Relaxed structures: Sr2Ru3O8

One point defect at a time was put into Sr2Ru3O8: Sr vacancy; Ru vacancy (site 1 of 2); Ru vacancy (site 2 of 2). The perfect cell has 26 atoms. Its lattice was held, and the atoms relaxed.

Sr2Ru3O8 (C2/m), spin-polarized, relaxed in PBEsol (doubtful):
{"group": "C2/m", "cell": {"a": 11.212, "b": 6.318, "c": 5.288, "beta": 110.78}, "sites": [["O", "4i", 0.0923, 0, 0.4043], ["O", "4i", 0.1, 0.5, 0.4759], ["O", "8j", 0.0984, 0.2142, 0.8857], ["Ru", "2a", 0, 0, 0], ["Ru", "4h", 0, 0.2565, 0.5], ["Sr", "4i", 0.2197, 0.5, 0.1695]]}

A neutral Sr vacancy in Sr2Ru3O8 (C2/m), 26-atom cell, spin-polarized, relaxed in r2SCAN (doubtful):
25
Lattice="0 -6.354 0 -5.8386 3.177 -0.0659 -2.1831 -3.177 -9.7201" pbc="T T T"
Ru -8.014 0 -9.775
O -3.551 -8.181 -9.229
O -3.551 -4.527 -9.229
Sr -5.757 -3.177 -8.898
O -1.833 -3.177 -7.774
Ru -3.065 -7.898 -7.318
O -4.231 -6.354 -7.296
O -1.839 -6.354 -7.341
Ru -3.065 -4.81 -7.318
O -4.319 -3.177 -6.867
O -2.802 -4.565 -5.439
O -2.802 -1.789 -5.439
Ru -4.036 -3.177 -4.892
O -5.329 -4.521 -4.315
O -5.329 -1.833 -4.315
Sr -1.691 -6.354 -4.201
O -3.668 -3.177 -2.935
O -3.718 0 -2.621
Ru -4.941 -1.543 -2.474
Ru -4.941 1.543 -2.474
O -6.119 0 -2.243
O -6.214 -3.177 -2.046
Sr -2.292 -3.177 -0.812
O -4.46 -1.816 -0.559
O -4.46 1.816 -0.559

A neutral Sr vacancy in Sr2Ru3O8 (C2/m), 26-atom cell, spin-polarized, relaxed in PBEsol (doubtful):
25
Lattice="0 -6.3182 0 -5.6058 3.1591 0.0384 -1.9207 -3.1591 -9.8754" pbc="T T T"
Ru -7.504 -6.318 -9.834
O -3.225 -8.151 -9.306
O -3.225 -4.486 -9.306
Sr -5.391 -3.159 -8.974
O -1.71 -3.159 -7.922
O -3.984 -6.318 -7.559
O -1.641 -6.318 -7.451
Ru -2.847 -7.841 -7.387
Ru -2.847 -4.795 -7.387
O -4.071 -3.159 -6.892
O -2.624 -4.547 -5.541
O -2.624 -1.772 -5.541
Ru -3.782 -3.159 -4.895
Sr -1.585 -6.318 -4.187
O -5.092 -4.465 -4.242
O -5.092 -1.853 -4.242
O -3.415 -3.159 -2.909
Ru -4.621 -1.507 -2.471
O -3.405 0 -2.462
Ru -4.621 1.507 -2.471
O -5.819 0 -2.241
O -5.819 -3.159 -1.955
Sr -2.138 -3.159 -0.78
O -4.307 -1.804 -0.551
O -4.307 1.804 -0.551

A neutral Ru vacancy (site 1 of 2) in Sr2Ru3O8 (C2/m), 26-atom cell, spin-polarized, relaxed in r2SCAN:
{"group": "C2/m", "cell": {"a": 11.678, "b": 6.354, "c": 10.323, "beta": 110.09}, "sites": [["O", "4i", 0.069, 0.5, 0.6875], ["O", "4i", 0.0899, 0, 0.2241], ["O", "4i", 0.0933, 0, 0.6977], ["O", "4i", 0.1043, 0.5, 0.2413], ["O", "8j", 0.1021, 0.2087, 0.4547], ["O", "8j", 0.1096, 0.248, 0.9218], ["Ru", "2c", 0, 0, 0.5], ["Ru", "8j", 0.0007, 0.2555, 0.751], ["Sr", "4i", 0.2201, 0.5, 0.5746], ["Sr", "4i", 0.2222, 0.5, 0.0899]]}

A neutral Ru vacancy (site 1 of 2) in Sr2Ru3O8 (C2/m), 26-atom cell, spin-polarized, relaxed in PBEsol (doubtful):
{"group": "C2/m", "cell": {"a": 11.212, "b": 6.318, "c": 10.577, "beta": 110.78}, "sites": [["O", "4i", 0.0701, 0.5, 0.694], ["O", "4i", 0.0838, 0, 0.6999], ["O", "4i", 0.1011, 0, 0.2236], ["O", "4i", 0.1171, 0.5, 0.2505], ["O", "8j", 0.0983, 0.2076, 0.4457], ["O", "8j", 0.1085, 0.2453, 0.9204], ["Ru", "2c", 0, 0, 0.5], ["Ru", "8j", 0.0067, 0.2569, 0.2473], ["Sr", "4i", 0.2136, 0.5, 0.5724], ["Sr", "4i", 0.2227, 0.5, 0.0875]]}

A neutral Ru vacancy (site 2 of 2) in Sr2Ru3O8 (C2/m), 26-atom cell, spin-polarized, relaxed in r2SCAN (doubtful):
25
Lattice="0 -6.354 0 -5.8386 3.177 -0.0659 -2.1831 -3.177 -9.7201" pbc="T T T"
Ru -2.22 -9.486 -9.682
O -3.571 -8.282 -9.501
O -3.469 -4.552 -9.22
Sr -5.684 -3.129 -8.845
O -1.803 -3.407 -7.874
O -4.505 -6.029 -7.432
Ru -3.097 -4.933 -7.307
O -1.689 -6.029 -7.181
O -4.391 -3.407 -6.739
Sr -6.348 0.048 -5.834
O -2.725 -4.552 -5.393
O -2.622 -1.928 -5.112
Ru -3.974 -3.132 -4.931
O -5.39 -4.566 -4.357
O -5.368 -1.765 -4.387
Sr -1.723 -6.35 -4.117
O -3.667 -3.206 -2.897
O -3.735 -0.007 -2.67
Ru -4.925 -1.549 -2.479
Ru -4.925 1.569 -2.479
O -6.114 -0.007 -2.289
O -6.182 -3.206 -2.062
Sr -2.288 -3.173 -0.775
O -4.482 -1.765 -0.572
O -4.459 1.788 -0.602

A neutral Ru vacancy (site 2 of 2) in Sr2Ru3O8 (C2/m), 26-atom cell, spin-polarized, relaxed in PBEsol (doubtful):
25
Lattice="0 -6.3182 0 -5.6058 3.1591 0.0384 -1.9207 -3.1591 -9.8754" pbc="T T T"
Ru -1.969 -3.133 -9.815
O -3.307 -8.247 -9.704
O -3.232 -4.521 -9.277
Sr -5.355 -3.105 -8.935
O -1.582 -3.45 -8.02
O -4.239 -6.031 -7.574
Ru -2.842 -4.936 -7.397
O -1.445 -6.031 -7.22
O -4.102 -3.45 -6.774
Sr -5.935 0.054 -5.82
O -2.452 -4.521 -5.516
O -2.377 -1.928 -5.09
Ru -3.715 -3.133 -4.979
O -5.067 -1.754 -4.375
O -5.007 -4.502 -4.339
Sr -1.579 -6.27 -4.106
O -3.474 -3.159 -2.907
O -3.528 0.011 -2.577
Ru -4.685 -1.54 -2.44
Ru -4.685 1.561 -2.44
O -5.841 0.011 -2.303
O -5.895 -3.159 -1.974
Sr -2.185 -3.111 -0.812
O -4.302 -1.754 -0.505
O -4.362 1.816 -0.541
